Relaxed point defects in HgCdSeS (R3m)

Each is one defect in a periodic cell, named by the atoms that it adds and removes. Nearby atoms may have rearranged, and its site needn't be the most stable one. Unless it was free, the lattice is the bulk crystal's, which may come from another functional.

One interstitial H atom (Cd12HHg12S12Se12, charge +1), relaxed in r2SCAN:
49
Lattice="-8.5252 2.461 -6.9658 -2.1313 -8.6135 -6.9658 -10.6565 1.2305 6.9658" pbc="T T T"
H -10.682 -6.155 -12.397
S -10.662 -6.155 -11.046
Cd -10.653 -3.547 -10.531
Se -4.345 -7.334 -7.962
Se -6.377 -3.684 -7.952
Se -8.524 -0.114 -7.967
Se -14.923 -3.685 -7.943
Se -10.649 -3.691 -7.898
Hg -17.024 -4.988 -6.971
Hg -12.82 -4.908 -6.953
Hg -8.502 -4.913 -6.972
Hg -14.941 -1.244 -6.947
Hg -10.741 -1.236 -6.925
S -17.053 -4.899 -4.417
S -12.775 -4.936 -4.387
S -8.483 -4.903 -4.413
S -4.259 -4.914 -4.396
S -19.161 -1.256 -4.421
S -14.901 -1.225 -4.394
S -10.645 -1.248 -4.379
S -6.381 -1.239 -4.395
S -12.794 2.473 -4.378
Cd -14.938 -6.127 -3.682
Cd -10.604 -6.128 -3.712
Cd -12.792 -2.483 -3.67
Cd -4.245 -2.457 -3.663
Cd -14.937 1.231 -3.668
Cd -6.387 -6.144 -3.635
Cd -8.512 -2.468 -3.636
Cd -17.025 -2.45 -3.645
Cd -10.798 1.144 -3.554
Cd -6.264 1.157 -3.573
Se -10.562 -6.1 -1.027
Se -8.521 -2.47 -0.978
Se -4.279 -2.472 -0.997
Se -12.791 -2.426 -1.003
Se -14.888 1.209 -1.001
Se -10.638 1.237 -0.926
Se -6.384 1.231 -0.937
Hg -14.895 -3.64 0.014
Hg -10.701 -3.636 -0.009
Hg -4.298 -0.07 0.041
Hg -16.988 -0.009 0.017
Hg -12.774 0.006 0.043
Hg -8.522 -0.036 0.014
S -12.766 0.008 2.599
S -8.527 0.01 2.579
Cd -10.641 -1.271 3.279
Hg -10.647 1.221 6.038

One interstitial Li atom (Cd24Hg24LiS24Se24, charge +1), relaxed in r2SCAN:
97
Lattice="4.2626 -12.305 -6.9658 8.5252 -9.844 6.9658 -10.6565 -11.0745 0" pbc="T T T"
Hg -6.299 -23.352 -6.904
S -2.136 -23.371 -4.389
S -4.26 -19.68 -4.39
S -0.011 -19.686 -4.389
S -2.126 -15.984 -4.397
S 2.122 -15.99 -4.385
S 6.376 -15.975 -4.396
S -0.001 -12.297 -4.385
S 4.265 -12.297 -4.37
S 2.139 -8.625 -4.395
Cd -0.004 -24.603 -3.652
Cd 2.124 -20.914 -3.655
Cd -4.252 -24.596 -3.622
Cd -6.379 -20.908 -3.624
Cd -2.136 -20.917 -3.634
Cd -4.26 -17.219 -3.649
Cd -0.008 -17.232 -3.641
Cd 4.256 -17.226 -3.65
Cd -2.137 -13.526 -3.642
Cd 2.127 -13.53 -3.637
Cd -0.006 -9.832 -3.644
Se 2.144 -28.303 -0.993
Se 0.004 -24.612 -0.99
Se 4.256 -24.595 -0.995
Se -2.133 -20.916 -0.964
Se 2.134 -20.911 -0.994
Se 6.367 -20.902 -1
Se 10.677 -20.921 -0.997
Se -4.267 -17.214 -0.989
Se 0.006 -17.217 -0.986
Se 4.255 -17.232 -0.992
Se 8.518 -17.241 -0.997
Se -6.404 -13.522 -0.992
Se -2.14 -13.531 -0.985
Se 2.119 -13.533 -0.982
Se 6.392 -13.537 -0.957
Se -4.264 -9.845 -0.991
Se -0.018 -9.837 -0.989
Se 4.257 -9.837 -0.958
Se -2.147 -6.179 -0.996
Se 2.106 -6.146 -0.995
Se -0.026 -2.459 -0.992
Hg 4.272 -29.519 0.019
Hg 0.004 -29.445 0.028
Hg -2.117 -25.851 -0.017
Hg 6.305 -25.878 0.031
Hg 2.13 -25.839 0.002
Hg 0.014 -22.15 -0.018
Hg -4.264 -22.147 -0.018
Hg 4.248 -22.142 0.013
Hg 8.469 -22.073 0.046
Hg 2.125 -18.459 0.004
Hg -6.403 -18.431 -0.022
Hg -2.129 -18.44 -0.022
Hg 6.379 -18.447 0.009
Hg -8.467 -14.796 0.025
Hg -4.27 -14.759 0
Hg -0.017 -14.762 0.004
Hg 4.245 -14.778 -0.019
Hg -6.378 -11.072 0.019
Hg -2.14 -11.078 0.005
Hg 2.106 -11.071 -0.019
Hg -4.277 -7.404 0.022
Hg -0.011 -7.389 0.01
Hg -2.174 -3.773 0.048
S -2.115 -18.432 2.547
S 2.097 -11.057 2.549
S 4.238 -7.353 2.546
S 2.135 -25.84 2.562
S 0.024 -22.14 2.551
S 4.265 -22.143 2.568
S 2.131 -18.456 2.565
S 6.392 -18.453 2.564
S -4.272 -14.755 2.561
S -0.006 -14.757 2.566
S 4.252 -14.787 2.55
S 8.533 -14.789 2.551
S -2.144 -11.065 2.564
S -0.01 -7.374 2.565
S 6.389 -11.068 2.651
Cd 0.014 -27.077 3.307
Cd -2.05 -23.421 3.27
Cd 2.145 -23.382 3.31
Cd 0.003 -19.682 3.305
Cd 4.262 -19.684 3.314
Cd -4.265 -19.585 3.262
Cd -6.402 -15.971 3.304
Cd -2.138 -15.975 3.306
Cd 2.113 -16.001 3.308
Cd 6.391 -15.997 3.306
Cd -0.024 -12.3 3.305
Cd 4.169 -12.348 3.26
Cd 2.12 -8.6 3.303
Li 6.365 -11.074 5.148
Se 0.031 -19.667 5.97
Se 2.142 -15.994 5.974
Se 4.251 -12.281 5.966

One interstitial Mg atom (Cd12Hg12MgS12Se12, charge +2), relaxed in r2SCAN:
49
Lattice="-8.5252 2.461 -6.9658 -2.1313 -8.6135 -6.9658 -10.6565 1.2305 6.9658" pbc="T T T"
S -10.632 -6.14 -11.336
Cd -10.618 -3.677 -10.648
Se -4.259 -7.405 -7.953
Se -14.863 -3.672 -7.971
Se -10.641 -3.709 -7.986
Se -6.47 -3.74 -7.977
Se -8.543 0.016 -7.952
Hg -17 -4.84 -6.952
Hg -8.606 -4.97 -6.891
Hg -12.774 -4.897 -6.946
Hg -21.186 -4.847 -6.886
Hg -4.332 -4.772 -6.923
Hg -10.689 -1.376 -6.854
Hg -6.292 -1.366 -6.943
Hg -15.123 -1.341 -6.841
S -4.254 -4.964 -4.406
S -17.039 -4.888 -4.408
S -12.746 -4.903 -4.405
S -8.515 -4.919 -4.372
S -19.143 -1.24 -4.408
S -6.429 -1.205 -4.42
S -14.874 -1.205 -4.349
S -10.652 -1.209 -4.347
S -12.765 2.453 -4.345
Cd -6.401 -6.156 -3.667
Cd -10.647 -6.148 -3.654
Cd -14.899 -6.048 -3.731
Cd -8.531 -2.467 -3.673
Cd -4.382 -2.525 -3.717
Cd -17.015 -2.444 -3.668
Cd -6.363 1.248 -3.685
Cd -12.766 -2.477 -3.631
Cd -14.92 1.256 -3.631
Cd -10.618 1.251 -3.626
Mg -2.153 -1.243 -1.803
Se -10.606 -6.122 -1
Se -12.764 -2.55 -0.958
Se -4.26 -2.458 -0.983
Se -8.485 -2.418 -1.009
Se -14.978 1.3 -0.958
Se -10.611 1.258 -0.958
Se -6.401 1.252 -1.022
Hg -12.808 -0.015 -0.442
Hg -10.565 -3.685 0.011
Hg -8.497 0.003 0.02
Hg -4.406 0.047 0.116
S -8.487 0.025 2.561
S -12.796 -0.006 2.702
Cd -10.556 -1.268 3.236

One interstitial Zn atom (Cd12Hg12S12Se12Zn, charge +2), relaxed in r2SCAN:
49
Lattice="-8.5252 2.461 -6.9658 -2.1313 -8.6135 -6.9658 -10.6565 1.2305 6.9658" pbc="T T T"
S -10.629 -6.146 -11.308
Cd -10.623 -3.677 -10.644
Se -14.859 -3.656 -7.974
Se -10.645 -3.71 -7.984
Se -6.474 -3.735 -7.985
Se -4.25 -7.46 -7.944
Se -8.592 0.058 -7.938
Hg -12.782 -4.91 -6.969
Hg -16.992 -4.828 -6.957
Hg -6.344 -1.353 -6.953
Hg -8.609 -4.974 -6.896
Hg -4.35 -4.791 -6.936
Hg -21.151 -4.82 -6.844
Hg -10.694 -1.381 -6.845
Hg -15.08 -1.317 -6.844
S -4.26 -4.975 -4.416
S -17.04 -4.896 -4.411
S -12.756 -4.924 -4.422
S -8.521 -4.928 -4.376
S -19.145 -1.241 -4.401
S -6.433 -1.215 -4.424
S -14.868 -1.21 -4.346
S -10.66 -1.219 -4.338
S -12.769 2.444 -4.331
Cd -10.658 -6.157 -3.661
Cd -6.407 -6.162 -3.669
Cd -14.905 -6.051 -3.706
Cd -17.013 -2.451 -3.678
Cd -8.536 -2.477 -3.679
Cd -4.388 -2.541 -3.713
Cd -6.354 1.234 -3.681
Cd -12.767 -2.505 -3.641
Cd -10.619 1.239 -3.625
Cd -14.932 1.253 -3.636
Zn -2.174 -1.241 -1.83
Se -10.599 -6.109 -1.006
Se -12.762 -2.593 -0.965
Se -8.462 -2.416 -1.015
Se -4.224 -2.429 -0.989
Se -10.636 1.236 -0.956
Se -6.41 1.245 -1.02
Se -15.009 1.308 -0.962
Hg -12.855 -0.05 -0.561
Hg -10.529 -3.672 0.026
Hg -8.512 0.001 0.026
Hg -4.412 0.068 0.134
S -8.502 0.016 2.563
S -12.806 -0.014 2.78
Cd -10.566 -1.273 3.27

One interstitial C atom (CCd12Hg12S12Se12, charge +2), loosely relaxed in r2SCAN:
49
Lattice="-8.5252 2.461 -6.9658 -2.1313 -8.6135 -6.9658 -10.6565 1.2305 6.9658" pbc="T T T"
C -10.689 -6.145 -11.77
Cd -10.605 -2.942 -10.385
S -10.671 -6.219 -10.24
Se -4.246 -7.394 -7.998
Se -14.982 -3.644 -7.968
Se -6.338 -3.643 -7.961
Se -8.543 0.045 -7.988
Se -10.642 -3.701 -7.901
Hg -12.905 -4.89 -7.057
Hg -17.117 -4.933 -7.044
Hg -8.421 -4.844 -6.965
Hg -10.681 -1.18 -6.998
Hg -14.894 -1.214 -6.921
Hg -8.569 2.462 -6.936
S -12.729 -4.961 -4.497
S -16.934 -4.89 -4.461
S -4.279 -4.938 -4.478
S -6.409 -1.246 -4.482
S -19.087 -1.146 -4.459
S -8.491 -4.903 -4.424
S -10.678 -1.329 -4.444
S -14.902 -1.226 -4.392
S -12.887 2.49 -4.445
Cd -14.811 -6.154 -3.706
Cd -10.607 -6.127 -3.699
Cd -12.831 -2.568 -3.705
Cd -4.319 -2.499 -3.735
Cd -15.031 1.237 -3.701
Cd -6.399 -6.14 -3.637
Cd -17.029 -2.456 -3.636
Cd -8.514 -2.471 -3.641
Cd -11.378 0.816 -3.433
Cd -5.708 0.881 -3.412
Se -4.279 -2.473 -1.057
Se -10.72 -6.181 -1.025
Se -8.51 -2.526 -1.007
Se -12.753 -2.425 -1.041
Se -14.865 1.243 -1.039
Se -10.67 1.215 -0.965
Se -6.38 1.262 -0.925
Hg -14.858 -3.694 -0.104
Hg -10.692 -3.731 -0.079
Hg -8.531 -0.107 -0.083
Hg -17.038 0.084 -0.114
Hg -4.219 -0.053 -0.032
Hg -12.838 -0.034 0.077
S -8.527 0.065 2.475
S -12.809 -0.015 2.595
Cd -10.603 -1.138 3.265

One interstitial C atom (CCd12Hg12S12Se12, charge +4), relaxed in r2SCAN:
49
Lattice="-8.5252 2.461 -6.9658 -2.1313 -8.6135 -6.9658 -10.6565 1.2305 6.9658" pbc="T T T"
S -10.642 -6.141 -11.407
Cd -10.601 -3.664 -10.708
Se -10.667 -3.914 -8.058
Se -4.28 -7.972 -7.993
Se -9.059 0.302 -7.994
Se -14.767 -3.651 -7.949
Se -6.415 -3.716 -7.902
Hg -12.806 -5.086 -6.894
Hg -16.877 -4.828 -6.863
Hg -8.538 -4.917 -6.837
Hg -20.82 -4.62 -6.832
Hg -10.71 -1.811 -6.727
Hg -15.296 -1.445 -6.741
S -12.813 -4.972 -4.38
S -8.536 -4.93 -4.353
S -17.001 -4.886 -4.336
S -4.26 -4.913 -4.293
S -19.119 -1.205 -4.333
S -14.868 -1.203 -4.319
S -10.657 -1.248 -4.348
S -6.387 -1.238 -4.298
S -12.808 2.468 -4.343
Cd -14.93 -6.274 -3.866
Cd -10.638 1.243 -3.766
Cd -6.35 1.258 -3.752
Cd -10.684 -6.173 -3.702
Cd -12.791 -2.534 -3.668
Cd -4.187 -2.418 -3.698
Cd -14.991 1.26 -3.666
Cd -6.43 -6.138 -3.63
Cd -8.532 -2.502 -3.632
Cd -16.994 -2.434 -3.59
Se -10.39 -5.997 -1.065
Se -10.719 1.199 -1.11
Se -6.599 1.348 -1.102
Se -12.712 -2.64 -1.008
Se -8.411 -2.344 -0.986
C -2.149 -1.224 -1.026
Se -15.035 1.379 -1.009
Se -3.771 -2.159 -0.945
Hg -12.916 -0.078 -0.43
Hg -10.481 -3.586 0.107
Hg -8.675 0.073 0.061
Hg -14.875 -3.275 0.227
Hg -16.668 -0.185 0.219
Hg -4.822 0.251 0.255
S -12.843 -0.028 2.262
S -8.583 0 2.579
Cd -10.771 -1.177 3.097

One interstitial C atom (CCd12Hg12S12Se12), loosely relaxed in r2SCAN:
49
Lattice="-8.5252 2.461 -6.9658 -2.1313 -8.6135 -6.9658 -10.6565 1.2305 6.9658" pbc="T T T"
Hg -10.834 -6.076 -13.44
C -10.129 -6.377 -11.462
Cd -10.666 -3.264 -10.477
S -11.088 -5.972 -10.171
Se -4.157 -7.492 -8.014
Se -14.861 -3.708 -8.039
Se -6.382 -3.72 -8.021
Se -8.472 0.173 -7.998
Se -10.601 -3.571 -7.851
Hg -17.047 -4.903 -7.11
Hg -8.505 -5.003 -7.03
Hg -12.748 -4.933 -7.043
Hg -10.537 -1.057 -6.98
S -4.264 -4.912 -4.562
S -16.797 -4.934 -4.519
S -12.672 -4.933 -4.464
S -8.478 -4.899 -4.46
S -19.13 -1.254 -4.49
S -14.893 -1.251 -4.454
S -6.349 -1.288 -4.501
S -12.914 2.487 -4.545
S -10.644 -1.197 -4.407
Cd -6.138 1.206 -3.924
Cd -14.745 -6.218 -3.722
Cd -10.564 -6.16 -3.656
Cd -6.355 -6.154 -3.729
Cd -17.016 -2.516 -3.714
Cd -12.77 -2.496 -3.722
Cd -4.272 -2.498 -3.697
Cd -8.489 -2.441 -3.688
Cd -14.986 1.204 -3.712
Cd -11.14 1.101 -3.479
Se -6.357 1.228 -1.158
Se -12.739 -2.472 -1.051
Se -10.732 -6.274 -1.011
Se -8.508 -2.486 -1.028
Se -4.244 -2.51 -1.037
Se -14.924 1.204 -1.048
Se -10.72 1.15 -0.862
Hg -14.895 -3.765 -0.228
Hg -10.642 -3.825 -0.153
Hg -4.283 -0.005 -0.196
Hg -6.389 -3.726 -0.052
Hg -17.127 -0.022 -0.118
Hg -8.441 -0.014 -0.107
Hg -12.915 -0.077 0.051
S -8.518 0.016 2.476
S -12.756 -0.073 2.579
Cd -10.588 -1.265 3.276

One interstitial C atom (CCd12Hg12S12Se12, charge +1, atomic moments summing to 0.6 μB), loosely relaxed in r2SCAN:
49
Lattice="-8.5252 2.461 -6.9658 -2.1313 -8.6135 -6.9658 -10.6565 1.2305 6.9658" pbc="T T T"
C -10.146 -6.399 -11.617
S -11.146 -5.895 -10.478
Cd -10.645 -3.047 -10.436
Se -6.347 -3.754 -8.004
Se -14.867 -3.673 -8.011
Se -8.498 -0.003 -8.023
Se -4.068 -7.511 -7.888
Se -10.602 -3.639 -7.883
Hg -8.47 -4.989 -7.021
Hg -16.971 -4.945 -7.031
Hg -12.785 -4.919 -7.029
Hg -14.922 -1.241 -6.966
Hg -10.665 -1.132 -6.986
S -12.74 -4.968 -4.459
S -16.876 -4.93 -4.457
S -8.493 -4.926 -4.465
S -4.293 -4.877 -4.508
S -6.403 -1.275 -4.506
S -19.106 -1.19 -4.477
S -12.908 2.485 -4.504
S -10.673 -1.288 -4.428
S -14.902 -1.237 -4.422
Cd -6.157 1.15 -3.816
Cd -10.604 -6.155 -3.709
Cd -6.376 -6.154 -3.691
Cd -17.022 -2.489 -3.685
Cd -12.815 -2.548 -3.706
Cd -8.509 -2.484 -3.684
Cd -4.309 -2.451 -3.687
Cd -15.015 1.227 -3.714
Cd -14.814 -6.196 -3.595
Cd -11.282 0.927 -3.459
Se -6.335 1.221 -1.123
Se -10.583 -6.176 -1.04
Se -8.509 -2.503 -1.036
Se -4.281 -2.465 -1.029
Se -12.766 -2.426 -1.04
Se -14.911 1.217 -1.046
Se -10.688 1.182 -0.924
Hg -14.857 -3.782 -0.158
Hg -8.442 -0.038 -0.156
Hg -10.687 -3.718 -0.107
Hg -17.054 -0.065 -0.121
Hg -4.207 0.023 -0.139
Hg -12.868 -0.019 0.072
Hg -18.946 3.575 0.15
S -8.521 0.04 2.434
S -12.791 -0.028 2.595
Cd -10.595 -1.18 3.231

One interstitial C atom (CCd12Hg12S12Se12, charge +3, atomic moments summing to 0.6 μB), loosely relaxed in r2SCAN:
49
Lattice="-8.5252 2.461 -6.9658 -2.1313 -8.6135 -6.9658 -10.6565 1.2305 6.9658" pbc="T T T"
S -10.631 -6.132 -11.394
Cd -10.605 -3.657 -10.71
Se -10.655 -3.891 -8.056
Se -4.272 -7.945 -7.995
Se -14.757 -3.646 -7.96
Se -9.023 0.285 -7.989
Se -6.401 -3.704 -7.93
Hg -12.788 -5.094 -6.912
Hg -8.513 -4.909 -6.858
Hg -16.883 -4.834 -6.892
Hg -20.868 -4.646 -6.855
Hg -10.698 -1.751 -6.752
Hg -15.283 -1.435 -6.757
S -12.825 -4.978 -4.401
S -16.995 -4.9 -4.367
S -8.539 -4.929 -4.364
S -19.13 -1.193 -4.361
S -4.268 -4.916 -4.311
S -10.666 -1.256 -4.338
S -14.886 -1.211 -4.325
S -6.394 -1.238 -4.318
S -12.817 2.469 -4.339
Cd -10.636 1.245 -3.807
Cd -6.345 1.258 -3.754
Cd -14.933 -6.289 -3.729
Cd -10.696 -6.175 -3.711
Cd -12.802 -2.545 -3.688
Cd -15 1.261 -3.686
Cd -6.429 -6.14 -3.642
Cd -17.029 -2.453 -3.626
Cd -8.534 -2.496 -3.643
Cd -4.198 -2.421 -3.614
Se -10.409 -6.006 -1.069
Se -10.725 1.192 -1.135
Se -6.569 1.341 -1.097
Se -12.725 -2.616 -1.026
Se -8.411 -2.338 -0.994
Se -3.789 -2.181 -0.955
Se -15.019 1.361 -1.026
C -2.145 -1.231 -0.939
Hg -12.897 -0.066 -0.319
Hg -10.497 -3.585 0.082
Hg -8.671 0.095 0.052
Hg -14.87 -3.298 0.215
Hg -16.682 -0.163 0.206
Hg -4.751 0.225 0.219
S -12.845 -0.034 2.307
S -8.594 -0.003 2.564
Cd -10.78 -1.173 3.243

One interstitial F atom (Cd12FHg12S12Se12, charge +1), loosely relaxed in r2SCAN:
49
Lattice="-8.5252 2.461 -6.9658 -2.1313 -8.6135 -6.9658 -10.6565 1.2305 6.9658" pbc="T T T"
S -10.562 -6.099 -11.329
Cd -10.59 -3.624 -10.627
Se -4.226 -7.495 -7.976
Se -14.869 -3.779 -7.952
Se -6.363 -3.67 -7.989
Se -10.64 -3.636 -7.955
Se -8.603 0.091 -7.98
Hg -17.059 -4.98 -6.967
Hg -8.514 -4.912 -7.044
Hg -21.214 -4.863 -6.903
Hg -12.721 -4.884 -6.864
Hg -10.469 -1.316 -6.767
S -4.214 -4.927 -4.474
S -14.812 -1.17 -4.472
S -6.376 -1.184 -4.474
S -16.984 -4.874 -4.408
S -8.482 -4.894 -4.447
S -19.108 -1.197 -4.409
S -12.743 -4.905 -4.337
Cd -4.206 -2.427 -4.302
S -10.576 -1.199 -4.252
S -12.721 2.519 -4.243
Cd -14.901 -6.159 -3.685
Cd -16.96 -2.409 -3.685
Cd -6.301 1.254 -3.661
Cd -10.593 -6.119 -3.641
Cd -6.363 -6.06 -3.641
Cd -8.434 -2.476 -3.643
Cd -12.742 -2.448 -3.627
Cd -14.884 1.259 -3.624
Cd -10.553 1.29 -3.627
F -3.697 -2.12 -2.042
Se -10.593 -6.111 -0.979
Se -12.826 -2.443 -0.978
Se -8.587 -2.367 -0.989
Se -14.921 1.201 -0.976
Se -6.336 1.22 -0.987
Se -10.522 1.311 -0.976
Se -4.309 -2.484 -0.332
Hg -12.671 0.07 -0.183
Hg -14.954 -3.809 -0.117
Hg -17.167 0.035 -0.117
Hg -6.742 -3.882 -0.048
Hg -10.723 -3.664 -0.001
Hg -8.458 0.046 0.099
Hg -4.246 0.21 0.211
S -12.695 0.054 2.412
S -8.485 0.027 2.627
Cd -10.652 -1.211 3.277

One interstitial F atom (Cd24FHg24S24Se24, charge -1), relaxed in r2SCAN:
97
Lattice="4.2626 -12.305 -6.9658 8.5252 -9.844 6.9658 -10.6565 -11.0745 0" pbc="T T T"
S -2.087 -23.369 -4.408
S -4.241 -19.676 -4.389
S 0.039 -19.703 -4.374
S -2.114 -15.979 -4.424
S 2.139 -15.987 -4.396
S 6.398 -15.977 -4.411
S 0.009 -12.294 -4.394
S 4.279 -12.295 -4.42
S 2.147 -8.602 -4.405
Cd -4.23 -24.585 -3.676
Cd 0.07 -24.583 -3.653
Cd -6.372 -20.908 -3.668
Cd -4.222 -17.204 -3.664
Cd -0.004 -17.225 -3.676
Cd 4.266 -17.213 -3.662
Cd -2.142 -13.528 -3.681
Cd 2.144 -13.525 -3.661
Cd 0.011 -9.838 -3.661
Cd 2.166 -20.96 -3.634
Cd -2.107 -20.911 -3.639
Se 2.141 -28.292 -0.995
Se 0.01 -24.593 -0.985
Se -2.149 -20.934 -0.974
Se 2.132 -20.869 -0.969
Se 6.394 -20.909 -0.991
Se 10.668 -20.896 -0.995
Se 0.007 -17.251 -1.014
Se -4.246 -17.216 -0.993
Se 4.252 -17.245 -1.01
Se 8.522 -17.214 -0.983
Se -6.379 -13.518 -0.99
Se -2.136 -13.503 -1.02
Se 2.134 -13.529 -0.999
Se 6.418 -13.509 -1.022
Se -4.211 -9.853 -0.975
Se -0.018 -9.833 -1.01
Se 4.299 -9.831 -1.015
Se -2.123 -6.151 -0.994
Se 2.141 -6.154 -0.981
Se 0.025 -2.46 -0.999
Se 4.24 -24.574 -0.928
Hg 6.429 -25.819 -0.099
Hg -0.022 -14.78 -0.056
Hg 4.287 -14.769 -0.064
Hg 2.141 -11.045 -0.061
Hg 0.009 -29.513 -0.007
Hg 4.268 -29.53 0.009
Hg -2.125 -25.821 -0.004
Hg 2.137 -25.833 0.013
Hg 0.013 -22.129 0.001
Hg 4.248 -22.128 0.018
Hg 8.533 -22.119 0.007
Hg -6.373 -18.455 -0.003
Hg -2.12 -18.463 -0.002
Hg 6.382 -18.449 0
Hg -8.502 -14.76 -0.011
Hg -4.241 -14.753 -0.007
Hg -6.367 -11.048 -0.008
Hg -4.251 -7.396 0.023
Hg 0 -7.387 0.001
Hg -2.102 -3.695 0.005
Hg 2.125 -18.421 0.082
Hg -2.099 -11.088 0.082
Hg 6.381 -11.084 0.07
S -0.123 -14.837 2.469
S 4.4 -14.833 2.46
S 2.144 -10.92 2.463
S 2.153 -25.824 2.584
S -0.004 -22.12 2.57
S 4.256 -22.098 2.586
S -2.154 -18.502 2.562
S 6.409 -18.468 2.558
S 2.133 -18.344 2.62
S -4.278 -14.738 2.557
S 8.579 -14.742 2.56
S -2.023 -11.113 2.62
S 6.313 -11.131 2.605
S -0.009 -7.356 2.559
S 4.294 -7.344 2.562
Cd 0.031 -27.06 3.321
Cd 2.131 -23.352 3.308
Cd -2.158 -23.346 3.299
Cd -4.281 -19.748 3.303
Cd 0.035 -19.642 3.304
Cd 4.236 -19.627 3.326
Cd -6.39 -15.967 3.317
Cd -2.185 -16.039 3.296
Cd 6.467 -16.009 3.301
Cd 4.07 -12.418 3.346
Cd 2.145 -8.541 3.304
Cd 2.142 -15.756 3.353
Cd 0.214 -12.414 3.353
F 2.141 -13.528 4.027
Se 0.011 -19.686 5.974
Se 2.148 -16.031 6.036
Se 4.332 -12.263 6.022
Hg -2.126 -20.915 6.943

One interstitial Al atom (AlCd12Hg12S12Se12, charge +3), relaxed in r2SCAN:
49
Lattice="-8.5252 2.461 -6.9658 -2.1313 -8.6135 -6.9658 -10.6565 1.2305 6.9658" pbc="T T T"
S -10.622 -6.137 -11.333
Cd -10.618 -3.661 -10.699
Se -4.253 -7.555 -7.975
Se -6.507 -3.757 -8.013
Se -10.654 -3.748 -8.044
Se -14.84 -3.64 -8.02
Se -8.667 0.098 -7.968
Hg -12.798 -4.939 -7.011
Hg -16.961 -4.802 -6.977
Hg -8.645 -4.993 -6.896
Hg -21.056 -4.764 -6.835
Hg -10.684 -1.504 -6.817
Hg -15.177 -1.374 -6.816
S -12.759 -4.935 -4.474
S -6.441 -1.214 -4.454
S -4.267 -4.975 -4.448
S -17.036 -4.887 -4.446
S -8.53 -4.929 -4.399
S -19.135 -1.244 -4.439
S -14.865 -1.206 -4.36
S -10.664 -1.219 -4.349
S -12.771 2.448 -4.347
Cd -10.669 -6.161 -3.706
Cd -6.42 -6.157 -3.71
Cd -14.906 -6.011 -3.727
Cd -4.444 -2.567 -3.689
Cd -12.769 -2.526 -3.698
Cd -8.544 -2.484 -3.719
Cd -17.009 -2.449 -3.699
Cd -6.344 1.24 -3.738
Cd -14.948 1.264 -3.695
Cd -10.61 1.25 -3.682
Al -2.146 -1.24 -1.775
Se -10.563 -6.088 -1.058
Se -8.436 -2.406 -1.06
Se -6.449 1.258 -1.082
Se -12.746 -2.623 -1.019
Se -4.13 -2.376 -0.996
Se -10.658 1.225 -1.018
Se -15.022 1.339 -1.018
Hg -12.884 -0.07 -0.727
Hg -10.492 -3.656 -0.002
Hg -14.995 -3.423 0.033
Hg -16.855 -0.193 0.022
Hg -8.547 0.005 -0.02
Hg -4.519 0.135 0.158
S -8.509 0.023 2.509
S -12.812 -0.021 2.915
Cd -10.519 -1.298 3.247

One interstitial Al atom (AlCd12Hg12S12Se12, charge +1), loosely relaxed in r2SCAN:
49
Lattice="-8.5252 2.461 -6.9658 -2.1313 -8.6135 -6.9658 -10.6565 1.2305 6.9658" pbc="T T T"
S -10.654 -6.151 -11.41
Cd -10.696 -3.66 -10.737
Se -10.766 -3.83 -8.07
Se -4.425 -7.453 -7.95
Se -14.88 -3.585 -7.863
Se -8.66 -0.111 -7.944
Se -6.335 -3.649 -7.776
Hg -12.906 -5.197 -7.09
Hg -8.572 -4.949 -7.061
Hg -17.072 -4.773 -7.001
Hg -14.782 -1.151 -6.887
Hg -10.637 -1.617 -6.789
Al -5.288 -3.045 -5.693
S -8.585 -4.957 -4.467
S -12.761 -4.879 -4.493
S -17.056 -4.922 -4.4
S -19.185 -1.235 -4.403
S -4.454 -4.697 -4.315
S -6.3 -1.508 -4.304
S -14.907 -1.226 -4.288
S -10.521 -1.211 -4.332
S -12.698 2.571 -4.33
Cd -12.696 -2.442 -3.779
Cd -6.387 1.179 -3.77
Cd -14.849 1.294 -3.783
Cd -10.706 -6.184 -3.695
Cd -14.856 -6.069 -3.682
Cd -17.057 -2.462 -3.738
Cd -6.491 -6.085 -3.532
Cd -8.522 -2.581 -3.526
Cd -10.605 1.257 -3.534
Cd -4.006 -2.313 -3.082
Se -12.437 -2.233 -1.13
Se -6.564 1.205 -1.102
Se -14.531 1.433 -1.131
Se -10.768 -6.219 -1.012
Se -8.419 -2.483 -0.891
Se -11.026 1.01 -0.943
Hg -14.341 -3.838 -0.828
Hg -16.881 0.615 -0.825
Se -4.052 -2.339 -0.522
Hg -0.14 -0.081 -0.052
Hg -8.814 0.035 -0.114
Hg -10.553 -3.783 -0.045
Hg -4.58 0.214 0.178
Hg -13.901 -0.635 0.617
S -8.471 -0.004 2.481
S -12.644 0.081 2.819
Cd -10.553 -1.221 3.291

One interstitial Al atom (AlCd12Hg12S12Se12, charge +2, atomic moments summing to 0.6 μB), loosely relaxed in r2SCAN:
49
Lattice="-8.5252 2.461 -6.9658 -2.1313 -8.6135 -6.9658 -10.6565 1.2305 6.9658" pbc="T T T"
S -10.658 -6.15 -11.348
Cd -10.662 -3.63 -10.75
Se -10.767 -3.867 -8.074
Se -4.482 -7.636 -7.991
Se -8.853 -0.068 -7.985
Se -14.846 -3.596 -7.922
Se -6.259 -3.608 -7.755
Hg -12.91 -5.228 -7.053
Hg -8.549 -4.935 -7.045
Hg -17.045 -4.666 -6.974
Hg -8.658 2.385 -6.926
Hg -14.878 -1.209 -6.843
Hg -10.717 -1.698 -6.738
Al -5.108 -2.945 -5.792
S -12.755 -4.88 -4.47
S -8.556 -4.938 -4.472
S -17.022 -4.883 -4.39
S -4.338 -4.617 -4.445
S -6.174 -1.446 -4.44
S -19.134 -1.224 -4.392
S -10.493 -1.218 -4.295
S -12.695 2.599 -4.296
S -14.885 -1.209 -4.249
Cd -12.689 -2.427 -3.756
Cd -6.349 1.199 -3.785
Cd -14.842 1.303 -3.756
Cd -10.686 -6.168 -3.683
Cd -14.86 -6.097 -3.714
Cd -17.021 -2.443 -3.651
Cd -6.41 -6.014 -3.609
Cd -8.42 -2.543 -3.606
Cd -10.639 1.24 -3.526
Cd -4.056 -2.34 -2.989
Se -12.513 -2.439 -1.078
Se -6.597 1.224 -1.108
Se -14.748 1.458 -1.075
Se -10.785 -6.229 -0.995
Se -8.405 -2.446 -0.953
Se -11.097 0.969 -0.903
Hg -14.416 -4.041 -0.826
Hg -17.093 0.638 -0.825
Se -4.128 -2.385 -0.455
Hg -8.842 0.048 -0.08
Hg -10.432 -3.817 -0.012
Hg -4.691 0.179 0.225
Hg -13.544 -0.444 0.381
S -8.476 0.007 2.502
S -12.748 0.025 2.766
Cd -10.585 -1.207 3.257
